Relaxed surfaces of InSe4Tl3Sb2Te2 (P-3m1)

Miller indices refer to the conventional cell with roughly a = 4.2 Å, c = 23.4 Å. A slab's termination, or an adsorbate's site, needn't be the most stable one. Unless it was free, the lattice is the bulk crystal's, which may come from another functional.

A (0001) slab (2 In, 4 Sb, 8 Se, 4 Te and 6 Tl atoms), relaxed in r2SCAN:
24
Lattice="4.2308 0 0 0 7.328 0 0 0 37.6374" pbc="T T F"
Tl 0 7.306 7.562
Te 0 2.486 9.51
Te 2.115 6.03 9.579
Sb 2.115 1.225 11.195
Sb 0 4.936 11.589
Se 2.115 3.668 12.998
Se 0 7.289 12.953
Tl 2.115 6.149 15.117
Tl 0 2.421 15.17
Se 2.115 1.235 17.354
Se 0 4.867 17.359
In 2.115 3.671 18.814
In 0 7.32 18.823
Se 0 2.429 20.283
Se 2.115 6.125 20.278
Tl 2.115 1.243 22.467
Tl 0 4.843 22.52
Se 0 7.324 24.639
Se 2.115 3.703 24.685
Sb 2.115 6.056 26.049
Sb 0 2.439 26.442
Te 2.115 1.178 28.128
Te 0 4.962 28.059
Tl 2.115 3.686 30.075

A (0001) slab (1 In, 2 Sb, 4 Se, 2 Te and 3 Tl atoms), relaxed in r2SCAN with the first 7 atoms held:
12
Lattice="4.2308 0 0 -2.1154 3.664 0 0 0 35.2527" pbc="T T F"
Sb 2.115 1.221 11.412
Se 0 0 12.972
Tl 0 2.443 15.144
Se 2.115 1.221 17.357
In 0 0 18.819
Se 0 2.443 20.28
Tl 2.115 1.221 22.493
Tl 0 0 7.341
Te 0 2.443 9.487
Se 0 0 24.442
Sb 0 2.443 26.16
Te 2.115 1.221 27.886

A (01-14) slab (4 In, 8 Sb, 16 Se, 8 Te and 12 Tl atoms), relaxed in r2SCAN with the first 24 atoms held:
48
Lattice="4.2308 0 0 0 27.4731 0 0 0 24.2038" pbc="T T F"
Te 2.115 12.496 10.313
Se 2.115 21.676 10.299
Sb 0 14.693 10.372
Tl 0 19.153 10.446
Se 2.115 2.99 10.533
Tl 0 9.827 10.552
Se 2.115 16.664 10.572
In 0 23.564 10.552
Tl 0 0.502 10.658
Sb 0 4.962 10.733
Te 2.115 7.159 10.791
Se 2.115 25.452 10.806
Te 0 14.451 13.412
Se 0 23.631 13.398
Sb 2.115 16.647 13.471
Tl 2.115 21.107 13.546
Se 0 4.945 13.632
Tl 2.115 11.782 13.651
Se 0 18.619 13.671
In 2.115 25.518 13.651
Tl 2.115 2.456 13.757
Sb 2.115 6.917 13.832
Te 0 9.113 13.891
Se 0 27.406 13.905
Se 0 19.885 7.236
Te 0 10.41 7.318
Tl 2.115 17.088 7.368
Tl 2.115 7.585 7.471
Sb 2.115 12.52 7.461
Se 0 0.945 7.636
Se 0 14.661 7.606
Tl 2.115 25.949 7.556
Te 0 5.083 7.726
In 2.115 21.575 7.692
Se 0 23.541 7.734
Sb 2.115 2.785 7.861
Sb 0 18.824 16.343
In 0 0.034 16.512
Te 2.115 16.526 16.478
Se 2.115 25.542 16.47
Se 2.115 6.949 16.597
Se 2.115 20.664 16.568
Tl 0 23.133 16.648
Sb 0 9.09 16.742
Tl 0 14.025 16.732
Tl 0 4.521 16.835
Te 2.115 11.199 16.885
Se 2.115 1.725 16.967

A (01-13) slab (8 In, 16 Sb, 32 Se, 16 Te and 24 Tl atoms), relaxed in r2SCAN with the first 32 atoms held:
96
Lattice="8.4616 0 0 -2.1154 25.706 0 0 0 27.6485" pbc="T T F"
Se 2.115 20.421 11.763
Se 6.346 20.421 11.763
Tl 0 22.907 11.939
Tl 4.231 22.907 11.939
Se 2.115 25.429 12.096
Se 6.346 25.429 12.096
In 2.115 1.567 12.575
In 6.346 1.567 12.575
Se 0 3.41 13.054
Se 4.231 3.41 13.054
Tl 2.115 5.933 13.212
Tl 6.346 5.933 13.212
Se 0 8.418 13.388
Se 4.231 8.418 13.388
Sb 2.115 10.352 13.824
Sb 6.346 10.352 13.824
Te 0 12.525 14.147
Te 4.231 12.525 14.147
Tl 2.115 15.203 14.231
Tl 6.346 15.203 14.231
Te 0 17.881 14.316
Te 4.231 17.881 14.316
Sb 2.115 20.055 14.639
Sb 6.346 20.055 14.639
Se 0 21.988 15.075
Se 4.231 21.988 15.075
Tl 2.115 24.473 15.251
Tl 6.346 24.473 15.251
Se 2.115 1.29 15.408
Se 6.346 1.29 15.408
In 0 3.133 15.888
In 4.231 3.133 15.888
Sb 2.117 7.365 7.39
Te -0.114 9.072 7.413
Te 4.345 9.079 7.416
Tl 6.349 11.99 7.47
Tl 2.116 11.494 7.592
Te 0.034 14.607 7.598
Te 4.197 14.591 7.603
Sb 6.344 16.455 8.084
Sb 2.107 16.828 8.108
Se 0.04 18.832 8.475
Se 4.188 18.861 8.479
Tl 2.117 21.295 8.639
Tl 6.343 21.32 8.648
Se 4.251 24.003 8.836
Se -0.007 24.06 8.799
In 2.121 25.627 9.498
In 6.35 25.642 9.498
Se 6.34 1.846 9.745
Se 2.117 1.912 9.789
Tl -0.056 4.232 9.915
Tl 4.285 4.233 9.918
Se 2.118 6.748 9.908
Se 6.347 6.83 10.143
Sb -0.137 8.699 10.425
Sb 4.362 8.704 10.43
Te 6.348 10.915 10.604
Tl 0.038 13.528 10.816
Tl 4.185 13.528 10.812
Te 2.118 10.942 10.85
Te 2.117 16.334 10.896
Te 6.345 16.31 10.948
Sb 4.236 18.557 11.148
Sb -0.004 18.546 11.152
Se 2.115 5.009 16.097
Se 6.345 5.041 16.156
Tl -0.005 7.607 16.514
Tl 4.231 7.607 16.518
Se 6.349 10.027 16.566
Se 2.115 10.107 16.891
Sb 0.094 12.084 17.165
Sb 4.13 12.086 17.163
Te 2.115 14.229 17.485
Tl 0.039 17.102 17.532
Tl 4.191 17.106 17.532
Te 6.345 14.219 17.626
Te 2.11 19.627 17.62
Te 6.343 19.611 17.607
Sb 0.008 21.9 17.743
Sb 4.247 21.89 17.741
Se 2.107 23.714 18.203
Se 6.341 23.713 18.204
Tl 6.342 0.393 18.549
Tl 2.115 0.394 18.553
Se -0.006 2.879 18.592
Se 4.227 2.877 18.592
In 2.117 4.809 18.77
In 6.349 4.845 18.785
Se 0.047 6.367 19.603
Se 4.193 6.366 19.602
Tl 6.346 9.062 19.627
Tl 2.113 8.879 19.84
Se -0.082 11.51 19.962
Se 4.315 11.506 19.962
Sb 6.345 13.031 20.283

A (01-12) slab (6 In, 12 Sb, 24 Se, 12 Te and 18 Tl atoms), relaxed in r2SCAN with the first 28 atoms held:
72
Lattice="8.4616 0 0 0 24.3654 0 0 0 24.883" pbc="T T F"
Tl 2.115 21.228 10.533
Tl 6.346 21.228 10.533
Sb 0 8.534 10.694
Sb 4.231 8.534 10.694
Se 0 23.706 11.032
Se 4.231 23.706 11.032
Te 2.115 10.643 11.31
Te 6.346 10.643 11.31
In 2.115 1.102 11.757
In 6.346 1.102 11.757
Tl 0 13.285 11.757
Tl 4.231 13.285 11.757
Te 2.115 15.926 12.205
Te 6.346 15.926 12.205
Se 0 2.863 12.482
Se 4.231 2.863 12.482
Sb 0 18.036 12.82
Sb 4.231 18.036 12.82
Tl 2.115 5.341 12.982
Tl 6.346 5.341 12.982
Se 0 7.78 13.493
Se 4.231 7.78 13.493
Se 2.115 19.892 13.516
Se 6.346 19.892 13.516
Tl 0 22.33 14.027
Tl 4.231 22.33 14.027
Sb 2.115 9.635 14.189
Sb 6.346 9.635 14.189
Sb 2.143 7.53 7.507
Se 1.518 23.086 7.462
Se 5.734 22.997 7.558
Te 8.353 9.173 7.728
Te 4.344 9.261 7.736
Tl 2.08 11.634 8.138
Tl 6.347 12.106 8.287
Tl 0.27 4.133 8.518
In 3.621 24.237 8.488
In 7.861 24.199 8.479
Te 0.015 14.774 8.622
Tl 4.61 4.365 8.717
Te 4.206 14.554 8.764
Se 6.684 2.111 9.218
Se 2.515 2.176 9.259
Sb 6.277 16.465 9.382
Sb 1.98 16.861 9.505
Se 2.147 6.592 9.953
Se 0.041 18.667 10.129
Se 6.368 6.677 10.271
Se 4.195 18.757 10.275
Se 6.247 0.24 14.45
Se 2.088 0.347 14.627
Te 8.444 11.809 14.864
In 0.227 2.304 15.026
In 4.457 2.303 15.018
Te 4.219 11.699 15.082
Tl 6.451 14.392 15.317
Tl 2.021 14.5 15.394
Te 8.387 17.082 15.777
Te 4.178 17.099 15.929
Se 2.318 3.781 15.964
Sb 2.288 19.241 16.125
Sb 6.448 19.338 16.142
Se 6.626 3.37 16.303
Tl 0.022 6.106 16.318
Tl 4.404 6.26 16.294
Se 2.27 8.552 16.85
Se 6.368 8.764 16.896
Se 4.109 21.125 16.925
Se 8.227 21.264 16.937
Tl 2.032 23.233 17.432
Tl 6.208 23.391 17.359
Sb 4.245 10.076 17.475
